Relaxed structures from a DFT study of Al substituting for Ni at the coincidence interface of NiAl(110) with Si-terminated 3C-SiC(111)

They can include metastable forms and reference structures, such as a clean host or a free molecule. Learned potentials proposed many of the starting structures, and made any amorphous part.

A periodic cell (Al60C56Ni60Si56), relaxed in r2SCAN with the first 48 atoms held:
232
Lattice="0 8.0993 0 -14.3177 0 0 -0.8607 0.5559 22.5271" pbc="T T T"
Ni -14.124 4.299 0.047
Ni -2.781 4.528 0.047
Al -9.763 6.338 0.011
Al -7.002 6.496 0.005
Ni -11.021 0.296 0.065
Ni -5.818 0.423 0.099
Ni -11.247 4.211 0.06
Ni -5.642 4.622 0.052
Ni -8.423 0.362 0.175
Si -0.983 2.911 19.941
Si -4.018 3.498 19.939
Si -2.995 0.574 19.981
Si -6.059 1.154 20.046
Si -12.248 2.318 19.992
Si -7.07 4.089 19.998
Si -10.185 4.643 19.998
Si -13.252 5.197 19.985
Si -1.98 5.768 19.963
Si -5.034 6.35 19.972
Si -8.126 6.944 19.963
Si -11.228 7.547 19.997
Si -14.271 8.115 19.969
Si -9.154 1.729 20.083
C -5.705 2.917 20.533
C -12.92 6.954 20.512
C -13.958 1.771 20.632
C -2.678 2.324 20.575
C -11.867 4.051 20.627
C -14.94 4.632 20.563
C -3.672 5.217 20.558
C -6.752 5.821 20.614
C -9.829 6.373 20.64
C -1.64 7.537 20.566
C -7.776 0.564 20.729
C -10.888 1.192 20.685
C -8.787 3.513 20.653
C -4.682 8.102 20.661
Ni -14.864 0.825 22.399
Ni -3.714 1.017 22.411
Al -13.605 2.851 22.443
Al -10.721 2.905 22.385
Al -2.242 3.004 22.447
Ni -9.293 4.966 22.406
Al -13.447 6.874 22.447
Al -7.948 3.015 22.503
Al -5.167 3.062 22.468
Al -2.092 6.977 22.46
Al -5.022 7.127 22.519
Al -1.28 0.372 1.842
Al -12.693 0.325 1.909
Al -4.18 0.417 1.944
Ni -14.182 2.365 1.927
Ni -5.646 2.446 1.941
Ni -2.78 2.422 1.887
Ni -14.106 6.416 1.865
Ni -11.24 6.39 1.933
Ni -2.698 6.464 1.936
Ni -11.27 2.324 1.974
Ni -8.467 2.379 1.976
Al -12.702 4.371 1.979
Al -9.837 4.381 1.99
Al -7.045 4.437 1.996
Al -1.285 4.417 1.96
Al -4.18 4.457 1.993
Ni -8.42 6.452 2.032
Ni -5.599 6.499 2.026
Al -9.845 0.342 2.093
Al -7.036 0.395 2.11
Ni -2.705 0.347 3.903
Ni -14.169 0.383 3.888
Al -1.247 6.448 3.944
Ni -5.567 0.348 4.025
Ni -11.319 0.379 4.015
Al -12.742 2.378 3.977
Al -9.862 2.39 4.043
Al -4.156 2.393 3.997
Al -1.314 2.381 3.952
Ni -14.16 4.398 3.971
Ni -11.298 4.389 3.995
Ni -8.444 4.415 4.017
Ni -5.59 4.437 3.999
Ni -2.714 4.431 3.986
Al -12.726 6.435 3.979
Al -9.886 6.424 4.049
Al -4.133 6.448 3.994
Ni -8.443 0.361 4.11
Al -7.006 2.401 4.051
Al -7.019 6.435 4.063
Al -1.274 0.362 5.94
Al -12.775 0.363 5.993
Al -4.109 0.359 5.988
Ni -14.194 2.4 5.986
Ni -11.326 2.388 6.033
Al -12.738 4.421 6.011
Al -4.155 4.395 6.003
Al -1.275 4.408 5.968
Ni -14.168 6.421 6.022
Ni -5.56 6.427 6.04
Ni -2.682 6.415 5.995
Al -9.9 0.365 6.058
Al -6.976 0.361 6.066
Ni -8.431 2.362 6.095
Ni -5.552 2.364 6.094
Ni -2.716 2.401 6.055
Al -9.879 4.415 6.056
Al -7.009 4.395 6.06
Ni -11.333 6.452 6.075
Ni -8.453 6.452 6.089
Ni -5.493 0.308 8.04
Ni -2.67 0.274 7.964
Ni -14.212 0.416 8.004
Ni -11.355 0.417 8.028
Ni -8.424 0.364 8.039
Al -12.801 2.41 8.02
Ni -14.215 4.395 8
Ni -2.69 4.433 7.959
Al -4.092 6.402 8.022
Al -4.097 2.348 8.143
Al -9.901 2.402 8.086
Al -6.969 2.369 8.142
Al -1.336 2.377 8.07
Ni -11.355 4.418 8.077
Ni -8.448 4.401 8.109
Ni -5.536 4.384 8.076
Al -9.906 6.449 8.105
Al -6.982 6.417 8.07
Al -1.229 6.433 8.062
Al -12.773 6.464 8.101
Al -4.067 0.298 10.036
Al -12.784 0.404 10.014
Al -9.89 0.38 10.05
Al -1.299 0.358 10.026
Ni -11.49 2.409 10.038
Al -4.094 4.368 10.021
Al -1.319 4.384 10.02
Al -12.793 4.46 10.021
Ni -5.445 6.402 10.023
Al -6.962 0.327 10.053
Ni -8.533 2.308 10.107
Ni -14.29 2.45 10.069
Al -9.907 4.448 10.059
Al -7.002 4.429 10.059
Ni -2.611 6.339 10.062
Ni -8.39 6.526 10.062
Ni -11.33 6.59 10.168
Ni -5.509 2.265 10.256
Ni -14.137 6.506 10.312
Ni -2.739 2.299 10.845
Si -12.198 2.292 12.32
Si -2.062 5.786 12.34
Si -5.128 6.338 12.332
Si -6.084 1.16 12.43
Si -9.136 1.733 12.382
Si -0.936 2.857 12.375
Si -13.296 5.234 12.429
Si -8.167 6.887 12.376
Si -11.203 7.438 12.414
Si -14.266 7.999 12.421
Si -3.025 0.54 12.482
Si -4.098 3.432 12.485
Si -7.151 4.023 12.494
Si -10.204 4.622 12.492
C -7.791 0.55 13.04
C -10.849 1.122 13.016
C -13.909 1.684 13.003
C -2.675 2.301 13.048
C -11.923 4.035 13.05
C -0.678 4.616 13.021
C -3.746 5.194 13.029
C -4.736 8.073 13.045
C -5.778 2.875 13.121
C -8.842 3.449 13.115
C -6.792 5.775 13.084
C -9.84 6.347 13.123
C -12.896 6.923 13.125
C -1.666 7.493 13.068
Si -7.798 0.561 14.947
Si -10.86 1.139 14.931
Si -13.926 1.711 14.921
Si -0.657 4.614 14.925
Si -3.726 5.195 14.933
Si -4.736 8.078 14.946
Si -2.685 2.303 14.957
Si -5.767 2.876 15.001
Si -8.831 3.452 14.993
Si -11.903 4.033 14.951
Si -6.783 5.776 14.961
Si -9.84 6.353 14.986
Si -12.903 6.924 14.986
Si -1.663 7.498 14.955
C -1.318 1.149 15.549
C -13.605 3.457 15.55
C -2.351 4.047 15.547
C -12.56 0.575 15.574
C -4.387 1.721 15.574
C -7.464 2.296 15.614
C -10.535 2.877 15.593
C -5.415 4.627 15.583
C -8.476 5.2 15.604
C -11.54 5.771 15.599
C -14.614 6.35 15.57
C -3.367 6.932 15.562
C -6.431 7.518 15.58
C -9.495 8.103 15.591
Si -1.322 1.155 17.445
Si -13.597 3.47 17.448
Si -2.343 4.055 17.439
Si -12.569 0.579 17.466
Si -4.387 1.728 17.473
Si -7.454 2.305 17.512
Si -10.525 2.885 17.495
Si -5.406 4.63 17.467
Si -8.471 5.199 17.483
Si -11.543 5.775 17.483
Si -14.609 6.357 17.462
Si -3.359 6.94 17.456
Si -6.424 7.525 17.471
Si -9.498 8.11 17.483
C -3.02 0.582 18.081
C -6.087 1.149 18.127
C -12.234 2.318 18.102
C -0.981 2.898 18.054
C -4.033 3.478 18.052
C -7.105 4.058 18.103
C -10.169 4.628 18.11
C -13.241 5.199 18.078
C -1.991 5.793 18.062
C -5.059 6.378 18.083
C -8.129 6.955 18.093
C -11.191 7.53 18.103
C -14.273 8.116 18.07
C -9.157 1.737 18.161

A slab (Al61C56Ni59Si56, net moment 0.9 μB), relaxed in r2SCAN with the first 48 atoms held:
232
Lattice="0 8.0993 0 -14.3177 0 0 0 0 33.24" pbc="T T F"
Si -14.271 0.016 14.029
Si -2.995 0.574 14.04
Si -0.983 2.911 14
Si -4.018 3.498 13.998
Si -13.252 5.197 14.044
Si -1.98 5.768 14.022
Si -5.034 6.35 14.031
Si -8.126 6.944 14.022
Si -6.059 1.154 14.105
Si -9.154 1.729 14.142
Si -12.248 2.318 14.051
Si -7.07 4.089 14.058
Si -10.185 4.643 14.057
Si -11.228 7.547 14.056
C -2.678 2.324 14.635
C -5.705 2.917 14.592
C -0.622 4.632 14.622
C -3.672 5.217 14.618
C -12.92 6.954 14.571
C -1.64 7.537 14.625
C -4.682 0.003 14.721
C -10.888 1.192 14.744
C -13.958 1.771 14.692
C -8.787 3.513 14.713
C -11.867 4.051 14.686
C -6.752 5.821 14.674
C -9.829 6.373 14.699
C -7.776 0.564 14.789
Al -10.721 2.905 16.445
Ni -0.546 0.825 16.458
Ni -3.714 1.017 16.47
Al -13.605 2.851 16.503
Al -2.242 3.004 16.506
Al -5.167 3.062 16.527
Ni -9.293 4.966 16.465
Al -13.447 6.874 16.506
Al -2.092 6.977 16.52
Al -7.948 3.015 16.563
Ni -12.108 4.766 16.646
Ni -0.666 4.854 16.634
Ni -3.642 5.084 16.633
Ni -6.503 5.178 16.638
Al -10.624 6.894 16.598
Al -7.863 7.052 16.592
Al -5.022 7.127 16.579
Ni -11.882 0.852 16.651
Ni -6.678 0.978 16.685
Ni -9.283 0.918 16.761
Al -0.313 6.308 4.701
Si -3.023 0.528 6.542
Si -6.113 1.128 6.513
Si -9.179 1.704 6.527
Si -12.237 2.279 6.502
Si -0.987 2.881 6.537
Si -4.068 3.433 6.501
Si -7.137 4.015 6.52
Si -10.191 4.599 6.518
Si -13.267 5.182 6.468
Si -2.003 5.756 6.457
Si -5.09 6.333 6.496
Si -8.154 6.918 6.518
Si -14.288 8.052 6.46
Si -11.242 7.48 6.556
C -7.808 0.559 7.124
C -10.875 1.13 7.121
C -13.941 1.706 7.077
C -2.693 2.289 7.094
C -5.765 2.87 7.115
C -8.832 3.446 7.13
C -11.895 4.027 7.09
C -0.644 4.606 7.148
C -3.713 5.184 7.068
C -6.788 5.763 7.108
C -9.851 6.344 7.119
C -1.669 7.492 7.147
C -4.74 8.076 7.1
C -12.921 6.916 7.161
Si -7.804 0.566 9.027
Si -10.873 1.141 9.027
Si -13.94 1.712 8.997
Si -2.692 2.297 9.006
Si -5.762 2.876 9.021
Si -8.826 3.454 9.034
Si -11.893 4.035 9.009
Si -0.64 4.614 9.018
Si -3.707 5.193 8.989
Si -6.781 5.771 9.012
Si -9.848 6.35 9.027
Si -12.916 6.923 9.031
Si -1.664 7.498 9.018
Si -4.735 8.081 9.009
C -12.57 0.571 9.639
C -1.324 1.148 9.618
C -4.395 1.723 9.627
C -13.589 3.453 9.62
C -2.346 4.042 9.61
C -5.41 4.624 9.617
C -8.478 5.201 9.639
C -11.541 5.774 9.643
C -0.295 6.354 9.643
C -3.37 6.932 9.622
C -6.436 7.513 9.632
C -9.502 8.096 9.648
C -7.46 2.304 9.658
C -10.526 2.883 9.65
Si -9.5 0.005 11.546
Si -12.574 0.577 11.531
Si -1.325 1.156 11.509
Si -4.392 1.729 11.529
Si -13.59 3.468 11.514
Si -2.342 4.054 11.499
Si -5.404 4.628 11.517
Si -8.472 5.2 11.535
Si -11.543 5.777 11.538
Si -0.29 6.361 11.53
Si -3.36 6.94 11.517
Si -6.425 7.522 11.53
Si -7.451 2.308 11.566
Si -10.52 2.887 11.557
C -14.276 0.019 12.135
C -3.024 0.583 12.138
C -0.978 2.899 12.113
C -4.034 3.478 12.107
C -13.237 5.2 12.136
C -1.992 5.792 12.122
C -5.061 6.376 12.137
C -8.13 6.952 12.148
C -6.09 1.148 12.18
C -9.154 1.737 12.213
C -12.229 2.316 12.161
C -7.104 4.061 12.152
C -10.168 4.631 12.163
C -11.193 7.53 12.16
Al -2.138 0.928 18.434
Al -13.558 0.881 18.501
Al -5.037 0.973 18.534
Ni -0.726 2.916 18.51
Ni -6.503 3.007 18.519
Ni -3.634 2.978 18.47
Al -2.139 4.977 18.55
Ni -12.11 6.945 18.518
Ni -3.551 7.025 18.534
Ni -0.652 6.976 18.459
Ni -12.141 2.878 18.552
Ni -9.335 2.939 18.55
Al -13.573 4.927 18.57
Al -10.706 4.938 18.573
Al -7.904 4.997 18.578
Al -5.033 5.019 18.579
Ni -9.282 7.006 18.614
Ni -6.45 7.058 18.614
Al -10.71 0.899 18.678
Al -7.895 0.951 18.695
Ni -3.553 0.917 20.498
Ni -0.716 0.943 20.497
Al -2.155 2.942 20.542
Ni -12.191 0.933 20.605
Ni -6.418 0.91 20.616
Al -13.605 2.941 20.568
Al -10.74 2.95 20.61
Al -7.875 2.96 20.606
Al -5.009 2.952 20.563
Ni -12.177 4.968 20.578
Ni -9.311 4.981 20.584
Ni -6.434 4.986 20.582
Ni -3.558 4.976 20.579
Ni -0.713 4.965 20.586
Al -13.605 6.998 20.579
Al -10.754 6.99 20.625
Al -7.869 6.998 20.635
Al -4.977 7.008 20.599
Al -2.112 7.007 20.568
Ni -9.31 0.92 20.69
Al -13.626 0.922 22.596
Al -10.761 0.923 22.634
Al -7.85 0.926 22.636
Al -4.974 0.923 22.588
Al -2.139 0.923 22.566
Ni -9.305 2.937 22.637
Ni -6.42 2.94 22.617
Ni -12.183 2.951 22.629
Ni -3.565 2.955 22.598
Ni -0.719 2.954 22.612
Al -13.602 4.978 22.61
Al -10.742 4.977 22.606
Al -7.869 4.969 22.606
Al -4.998 4.972 22.596
Al -2.139 4.974 22.606
Ni -9.303 7.01 22.645
Ni -6.42 6.995 22.637
Ni -12.209 7.009 22.658
Ni -3.54 6.991 22.651
Ni -0.72 6.99 22.679
Ni -12.184 0.908 24.622
Ni -9.301 0.924 24.631
Ni -6.417 0.924 24.625
Ni -3.564 0.906 24.597
Ni -0.725 0.945 24.605
Al -13.598 2.947 24.641
Al -10.742 2.949 24.639
Al -4.995 2.95 24.622
Al -2.158 2.949 24.631
Al -7.861 2.951 24.633
Ni -0.715 4.947 24.625
Ni -12.17 4.985 24.613
Ni -9.301 4.972 24.609
Ni -6.43 4.977 24.611
Ni -3.575 4.993 24.614
Al -10.724 6.996 24.63
Al -7.865 6.997 24.637
Al -5.013 6.999 24.626
Al -2.105 6.997 24.749
Al -13.643 6.996 24.753
Ni -9.292 2.946 26.543
Ni -6.434 2.95 26.541
Ni -3.616 2.953 26.543
Ni -12.068 6.997 26.547
Ni -3.674 6.998 26.547
Ni -12.132 2.944 26.551
Ni -0.721 2.95 26.57
Ni -9.277 7.002 26.552
Ni -6.457 7.002 26.554
Al -13.569 0.937 26.691
Al -7.863 0.93 26.744
Al -2.188 0.938 26.688
Al -13.556 4.959 26.69
Al -7.868 4.969 26.739
Al -2.186 4.961 26.688
Al -10.717 0.927 26.758
Al -5.017 0.928 26.758
Al -10.711 4.97 26.752
Al -5.029 4.972 26.754

A slab (Al61C56Ni59Si56, net moment 1.9 μB), relaxed in r2SCAN with the first 48 atoms held:
232
Lattice="0 8.0993 0 -14.3177 0 0 0 0 33.24" pbc="T T F"
Si -14.271 0.016 14.029
Si -2.995 0.574 14.04
Si -0.983 2.911 14
Si -4.018 3.498 13.998
Si -13.252 5.197 14.044
Si -1.98 5.768 14.022
Si -5.034 6.35 14.031
Si -8.126 6.944 14.022
Si -6.059 1.154 14.105
Si -9.154 1.729 14.142
Si -12.248 2.318 14.051
Si -7.07 4.089 14.058
Si -10.185 4.643 14.057
Si -11.228 7.547 14.056
C -2.678 2.324 14.635
C -5.705 2.917 14.592
C -0.622 4.632 14.622
C -3.672 5.217 14.618
C -12.92 6.954 14.571
C -1.64 7.537 14.625
C -4.682 0.003 14.721
C -10.888 1.192 14.744
C -13.958 1.771 14.692
C -8.787 3.513 14.713
C -11.867 4.051 14.686
C -6.752 5.821 14.674
C -9.829 6.373 14.699
C -7.776 0.564 14.789
Al -10.721 2.905 16.445
Ni -0.546 0.825 16.458
Ni -3.714 1.017 16.47
Al -13.605 2.851 16.503
Al -2.242 3.004 16.506
Al -5.167 3.062 16.527
Ni -9.293 4.966 16.465
Al -13.447 6.874 16.506
Al -2.092 6.977 16.52
Al -7.948 3.015 16.563
Ni -12.108 4.766 16.646
Ni -0.666 4.854 16.634
Ni -3.642 5.084 16.633
Ni -6.503 5.178 16.638
Al -10.624 6.894 16.598
Al -7.863 7.052 16.592
Al -5.022 7.127 16.579
Ni -11.882 0.852 16.651
Ni -6.678 0.978 16.685
Ni -9.283 0.918 16.761
Si -3.041 0.544 6.502
Si -6.114 1.131 6.514
Si -9.178 1.706 6.527
Si -12.236 2.282 6.518
Si -0.994 2.859 6.505
Si -4.072 3.437 6.508
Si -7.138 4.016 6.524
Si -10.189 4.599 6.529
Si -13.256 5.172 6.512
Si -2.015 5.748 6.5
Si -5.09 6.333 6.505
Si -8.151 6.918 6.52
Si -11.214 7.49 6.52
Si -14.284 8.065 6.506
C -7.808 0.56 7.126
C -10.873 1.133 7.127
C -13.941 1.711 7.104
C -2.697 2.289 7.098
C -5.767 2.871 7.121
C -8.83 3.446 7.137
C -11.888 4.025 7.121
C -0.642 4.603 7.099
C -3.718 5.184 7.096
C -6.787 5.763 7.113
C -9.846 6.345 7.125
C -12.914 6.918 7.111
C -1.669 7.493 7.096
C -4.743 8.077 7.102
Si -7.803 0.567 9.029
Si -10.869 1.142 9.028
Si -13.94 1.717 9.008
Si -2.695 2.296 9.002
Si -5.763 2.876 9.024
Si -8.824 3.453 9.039
Si -11.887 4.032 9.025
Si -0.64 4.612 9.001
Si -3.713 5.192 9.001
Si -6.781 5.771 9.016
Si -9.844 6.352 9.028
Si -12.912 6.925 9.014
Si -1.666 7.501 9.001
Si -4.737 8.083 9.007
C -12.57 0.569 9.635
C -1.327 1.146 9.613
C -4.396 1.723 9.628
C -13.591 3.458 9.622
C -2.342 4.042 9.605
C -5.413 4.623 9.626
C -8.478 5.201 9.643
C -11.542 5.779 9.639
C -0.294 6.355 9.62
C -3.368 6.934 9.616
C -6.435 7.513 9.633
C -7.459 2.304 9.662
C -10.523 2.88 9.66
C -9.501 8.096 9.651
Si -9.499 0.006 11.547
Si -12.573 0.575 11.53
Si -1.327 1.154 11.507
Si -4.392 1.73 11.529
Si -13.593 3.47 11.516
Si -2.339 4.053 11.497
Si -5.405 4.628 11.521
Si -8.472 5.2 11.537
Si -11.544 5.78 11.537
Si -0.29 6.361 11.52
Si -3.358 6.941 11.515
Si -6.424 7.523 11.53
Si -7.451 2.308 11.568
Si -10.519 2.886 11.562
C -14.276 0.018 12.13
C -3.024 0.584 12.138
C -0.978 2.897 12.112
C -4.033 3.479 12.106
C -13.238 5.202 12.133
C -1.99 5.793 12.117
C -5.059 6.376 12.136
C -8.129 6.952 12.148
C -6.089 1.149 12.181
C -9.153 1.736 12.216
C -12.23 2.316 12.159
C -7.105 4.06 12.155
C -10.169 4.632 12.163
C -11.192 7.53 12.16
Al -2.139 0.927 18.433
Al -13.556 0.882 18.5
Al -5.041 0.973 18.535
Ni -9.331 2.94 18.548
Ni -0.726 2.917 18.512
Ni -6.506 3.007 18.516
Ni -3.637 2.977 18.469
Al -2.143 4.977 18.548
Ni -12.105 6.945 18.518
Ni -3.558 7.026 18.533
Ni -0.651 6.975 18.456
Ni -12.135 2.878 18.551
Al -13.57 4.927 18.567
Al -10.701 4.939 18.573
Al -7.903 4.998 18.581
Al -5.036 5.019 18.58
Ni -9.278 7.007 18.62
Ni -6.454 7.058 18.62
Al -10.706 0.9 18.679
Al -7.895 0.951 18.699
Ni -3.563 0.919 20.501
Ni -0.715 0.941 20.494
Al -2.158 2.943 20.534
Ni -12.181 0.936 20.607
Ni -6.423 0.909 20.626
Al -13.6 2.941 20.56
Al -10.734 2.951 20.611
Al -7.874 2.961 20.605
Al -5.014 2.952 20.563
Ni -12.168 4.968 20.579
Ni -9.306 4.982 20.591
Ni -6.438 4.986 20.589
Ni -3.567 4.975 20.58
Ni -0.712 4.967 20.577
Al -13.594 6.999 20.564
Al -10.743 6.99 20.625
Al -4.987 7.008 20.6
Al -2.122 7.008 20.552
Ni -9.306 0.919 20.699
Al -7.868 6.998 20.655
Al -13.624 0.924 22.592
Al -10.76 0.926 22.648
Al -4.975 0.926 22.602
Al -2.139 0.924 22.562
Ni -9.298 2.94 22.63
Ni -6.426 2.943 22.608
Ni -12.189 2.952 22.62
Ni -3.558 2.957 22.587
Ni -0.719 2.957 22.581
Al -13.602 4.98 22.604
Al -10.742 4.979 22.619
Al -7.869 4.976 22.621
Al -4.998 4.973 22.609
Al -2.138 4.977 22.599
Ni -12.182 7.011 22.64
Ni -3.565 6.992 22.634
Ni -0.718 6.996 22.608
Al -7.85 0.923 22.652
Ni -9.319 7.012 22.673
Ni -6.405 6.997 22.666
Ni -12.194 0.914 24.642
Ni -9.307 0.914 24.647
Ni -6.411 0.913 24.639
Ni -3.554 0.912 24.617
Ni -0.723 0.936 24.608
Al -13.595 2.951 24.625
Al -10.725 2.954 24.616
Al -7.861 2.953 24.638
Al -5.01 2.952 24.6
Al -2.158 2.951 24.613
Ni -12.182 4.984 24.633
Ni -9.308 4.988 24.624
Ni -6.423 4.992 24.627
Ni -3.561 4.991 24.632
Ni -0.715 4.964 24.63
Al -13.629 6.999 24.636
Al -2.117 7 24.633
Al -10.767 6.998 24.7
Al -7.864 6.999 24.654
Al -4.97 7.001 24.697
Ni -12.058 2.945 26.541
Ni -9.299 2.946 26.546
Ni -0.721 2.95 26.512
Ni -6.427 2.951 26.543
Ni -3.686 2.951 26.531
Ni -12.316 6.999 26.613
Ni -9.272 7.003 26.573
Ni -6.46 7.003 26.576
Ni -3.426 6.998 26.612
Al -13.556 1.061 26.737
Al -2.197 1.059 26.729
Al -13.544 4.836 26.735
Al -2.199 4.838 26.733
Al -10.722 5.003 26.749
Al -5.015 5.004 26.75
Al -10.729 0.895 26.755
Al -7.862 0.938 26.755
Al -5.004 0.896 26.753
Al -7.868 4.964 26.75
Al -0.713 6.995 27.09

A slab (Al61C56Ni59Si56, net moment 1.9 μB), relaxed in r2SCAN with the first 48 atoms held:
232
Lattice="0 8.0993 0 -14.3177 0 0 0 0 33.24" pbc="T T F"
Si -14.271 0.016 14.029
Si -2.995 0.574 14.04
Si -0.983 2.911 14
Si -4.018 3.498 13.998
Si -13.252 5.197 14.044
Si -1.98 5.768 14.022
Si -5.034 6.35 14.031
Si -8.126 6.944 14.022
Si -6.059 1.154 14.105
Si -9.154 1.729 14.142
Si -12.248 2.318 14.051
Si -7.07 4.089 14.058
Si -10.185 4.643 14.057
Si -11.228 7.547 14.056
C -2.678 2.324 14.635
C -5.705 2.917 14.592
C -0.622 4.632 14.622
C -3.672 5.217 14.618
C -12.92 6.954 14.571
C -1.64 7.537 14.625
C -4.682 0.003 14.721
C -10.888 1.192 14.744
C -13.958 1.771 14.692
C -8.787 3.513 14.713
C -11.867 4.051 14.686
C -6.752 5.821 14.674
C -9.829 6.373 14.699
C -7.776 0.564 14.789
Al -10.721 2.905 16.445
Ni -0.546 0.825 16.458
Ni -3.714 1.017 16.47
Al -13.605 2.851 16.503
Al -2.242 3.004 16.506
Al -5.167 3.062 16.527
Ni -9.293 4.966 16.465
Al -13.447 6.874 16.506
Al -2.092 6.977 16.52
Al -7.948 3.015 16.563
Ni -12.108 4.766 16.646
Ni -0.666 4.854 16.634
Ni -3.642 5.084 16.633
Ni -6.503 5.178 16.638
Al -10.624 6.894 16.598
Al -7.863 7.052 16.592
Al -5.022 7.127 16.579
Ni -11.882 0.852 16.651
Ni -6.678 0.978 16.685
Ni -9.283 0.918 16.761
Si -3.041 0.544 6.502
Si -6.114 1.131 6.514
Si -9.178 1.706 6.527
Si -12.236 2.282 6.518
Si -0.994 2.859 6.504
Si -4.072 3.437 6.508
Si -7.138 4.016 6.524
Si -10.189 4.599 6.529
Si -13.256 5.172 6.512
Si -2.015 5.748 6.5
Si -5.09 6.333 6.505
Si -8.151 6.918 6.52
Si -11.214 7.49 6.52
Si -14.284 8.065 6.506
C -7.808 0.56 7.126
C -10.873 1.133 7.127
C -13.941 1.711 7.104
C -2.697 2.289 7.098
C -5.767 2.871 7.121
C -8.83 3.446 7.137
C -11.888 4.025 7.122
C -0.642 4.604 7.099
C -3.718 5.184 7.096
C -6.787 5.763 7.113
C -9.846 6.345 7.125
C -12.914 6.919 7.111
C -1.669 7.493 7.096
C -4.743 8.077 7.102
Si -7.803 0.567 9.029
Si -10.869 1.142 9.028
Si -13.94 1.717 9.007
Si -2.695 2.296 9.002
Si -5.763 2.876 9.024
Si -8.824 3.453 9.039
Si -11.887 4.032 9.026
Si -0.64 4.612 9.001
Si -3.713 5.192 9
Si -6.781 5.771 9.016
Si -9.844 6.352 9.028
Si -12.912 6.925 9.014
Si -1.666 7.501 9.001
Si -4.737 8.083 9.007
C -12.57 0.569 9.634
C -1.327 1.146 9.613
C -4.396 1.723 9.628
C -13.591 3.458 9.622
C -2.342 4.042 9.605
C -5.413 4.624 9.626
C -8.478 5.201 9.643
C -11.542 5.779 9.639
C -0.294 6.355 9.62
C -3.368 6.934 9.616
C -6.435 7.513 9.633
C -7.459 2.304 9.662
C -10.523 2.88 9.66
C -9.501 8.096 9.651
Si -9.499 0.006 11.547
Si -12.574 0.575 11.53
Si -1.327 1.154 11.507
Si -4.392 1.73 11.529
Si -13.593 3.47 11.516
Si -2.34 4.053 11.497
Si -5.405 4.628 11.521
Si -8.472 5.2 11.537
Si -11.544 5.78 11.538
Si -0.29 6.361 11.52
Si -3.358 6.941 11.515
Si -6.425 7.523 11.53
Si -7.451 2.308 11.568
Si -10.519 2.886 11.562
C -14.276 0.018 12.13
C -3.024 0.584 12.138
C -0.979 2.897 12.112
C -4.033 3.479 12.106
C -13.239 5.202 12.133
C -1.99 5.793 12.117
C -5.059 6.376 12.136
C -8.129 6.952 12.148
C -6.089 1.149 12.181
C -9.153 1.736 12.216
C -12.23 2.316 12.159
C -7.105 4.06 12.155
C -10.169 4.632 12.163
C -11.192 7.53 12.16
Al -2.14 0.929 18.432
Ni -0.652 6.975 18.449
Al -13.559 0.883 18.495
Al -5.037 0.974 18.529
Ni -0.727 2.918 18.513
Ni -6.504 3.006 18.523
Ni -3.635 2.978 18.471
Al -2.143 4.976 18.544
Ni -12.106 6.946 18.517
Ni -3.556 7.025 18.527
Ni -12.137 2.878 18.556
Ni -9.33 2.942 18.562
Al -13.569 4.926 18.568
Al -10.703 4.938 18.572
Al -7.902 4.997 18.58
Al -5.036 5.018 18.58
Ni -9.278 7.006 18.625
Ni -6.454 7.057 18.617
Al -10.704 0.901 18.679
Al -7.896 0.951 18.699
Ni -3.559 0.92 20.498
Ni -0.717 0.936 20.488
Al -2.153 2.942 20.544
Al -2.123 7.009 20.546
Ni -12.202 0.937 20.588
Ni -6.402 0.911 20.606
Al -13.611 2.943 20.568
Al -10.738 2.951 20.62
Al -7.873 2.961 20.618
Al -5.005 2.953 20.567
Ni -12.171 4.967 20.583
Ni -9.307 4.979 20.59
Ni -6.436 4.985 20.593
Ni -3.558 4.974 20.576
Ni -0.718 4.972 20.569
Al -13.599 6.997 20.557
Al -10.743 6.99 20.627
Al -4.98 7.006 20.594
Ni -9.306 0.922 20.703
Al -7.867 6.998 20.653
Al -13.625 0.926 22.599
Al -10.799 0.929 22.603
Al -7.81 0.927 22.609
Al -4.974 0.926 22.608
Al -2.139 0.925 22.558
Ni -6.406 2.948 22.619
Ni -12.2 2.958 22.631
Ni -3.558 2.952 22.605
Ni -0.72 2.953 22.617
Al -13.617 4.98 22.596
Al -10.746 4.978 22.617
Al -7.863 4.973 22.621
Al -4.983 4.97 22.601
Al -2.138 4.975 22.598
Ni -12.201 7.006 22.624
Ni -6.402 6.991 22.648
Ni -3.556 6.996 22.624
Ni -0.72 6.999 22.603
Ni -9.305 2.929 22.673
Ni -9.307 7.027 22.696
Ni -3.546 0.925 24.611
Ni -0.734 0.926 24.609
Al -4.978 2.932 24.644
Al -2.143 2.951 24.635
Ni -12.256 4.968 24.637
Ni -9.304 4.976 24.625
Ni -6.349 4.98 24.637
Ni -3.556 4.978 24.628
Ni -0.723 4.968 24.628
Al -13.625 7.016 24.646
Al -2.136 6.997 24.637
Ni -12.135 0.926 24.651
Ni -6.467 0.923 24.654
Al -13.625 2.929 24.652
Al -10.812 3.039 24.656
Al -7.79 3.039 24.65
Al -10.821 6.907 24.658
Al -7.79 6.91 24.667
Al -4.973 7.019 24.659
Al -9.306 0.922 24.818
Ni -9.298 2.883 26.529
Ni -9.31 7.065 26.533
Ni -12.204 2.949 26.586
Ni -0.732 2.949 26.568
Ni -6.398 2.954 26.58
Ni -3.557 2.952 26.563
Ni -12.208 6.994 26.586
Ni -6.395 6.998 26.592
Ni -3.548 6.999 26.572
Ni -0.725 6.997 26.567
Al -10.739 4.972 26.742
Al -7.866 4.974 26.742
Al -13.631 0.924 26.753
Al -4.97 0.926 26.752
Al -2.141 0.925 26.758
Al -13.618 4.972 26.769
Al -4.983 4.975 26.767
Al -2.141 4.974 26.755
Al -10.843 0.925 26.976
Al -7.761 0.925 26.971
